Zr2NbMo3 (R-3m)

Zr2NbMo3 was built from Hf2NbMo3 (R-3m; itself a constructed crystal) by replacing Hf by Zr.

Our DFT code relaxed the cell in r2SCAN, with our DFT code's soft PAW datasets, plane waves to 500 eV, Gaussian smearing of 0.1 eV. A copy was also relaxed with PBEsol (our DFT code).

Computing times, on virtual CPUs of a shared AMD EPYC server
Method | k-points | One run
r2SCAN (our DFT code) | 9×9×9 | 50 s on 1 CPU
PBEsol (our DFT code) | 9×9×9 | 31 s on 1 CPU
LAK (VASP) | 9×9×9 | not given
HSE06 (our DFT code) | 7×7×7 | 44 s on 4 CPUs
HSEsol+SOC (our DFT code) | 7×7×7 | 97 s on 16 CPUs
One run is the wall time to compute the 6-atom cell from scratch, at fixed geometry with those k-points, plus any analysis of its bands, orbitals and charges, which differs between methods.

The plasma energy is the unscreened one, from the bands' slopes on the Fermi surface, which was sampled on a fine grid of its own, and not on the k-mesh. It is not the plasmon's energy, which is shifted by transitions between bands. Among metals that have been measured, Drude fits to optical data mostly come within 10% of such values for simple and noble metals. They are up to about 40% lower for transition metals and their compounds, and lower still for strongly correlated ones. The mean over directions is a root mean square. The resistivity is only the part that phonons cause in a perfect, ordered crystal, by the Boltzmann equation with harmonic phonons and no thermal expansion. In tests, half of 74 compounds measured 1.1 to 2 times r2SCAN's value, or 1.2 to 2.1 times PBEsol's, in part from their defects. A quarter measured more, carbides often several times as much, and a few about a third less than was computed. The mean over directions is the inverse of the mean conductivity, and is near a polycrystal's value.

The crystal is trigonal (R-3m). Its primitive cell in POSCAR format:
Zr2NbMo3
1.0
2.6893 1.5526 4.4799
-2.6893 1.5526 4.4799
0 -3.1053 4.4799
Nb Mo Zr
1 3 2
Direct
0 0 0
0 0 0.5
0.5 0 0
0 0.5 0
0.3759 0.3759 0.3759
0.6241 0.6241 0.6241

Property | Method and value
Formation energy (eV/atom) | r2SCAN gives −0.119, PBEsol gives −0.111
Volume per atom (Å³) | r2SCAN gives 18.71, PBEsol gives 18.22
Resistivity from phonons at 300 K (mean over directions), in μΩ cm | r2SCAN gives 16.4, PBEsol gives 15.6
Drude plasma energy (mean over directions), in eV | r2SCAN gives 4.73, PBEsol gives 4.84

It has no band gap in r2SCAN, and the states at the Fermi level are mainly Mo d and Zr d. It has none in HSE06 or HSEsol+SOC either.

At 0 K, r2SCAN finds no imaginary vibration in a supercell of 48 atoms.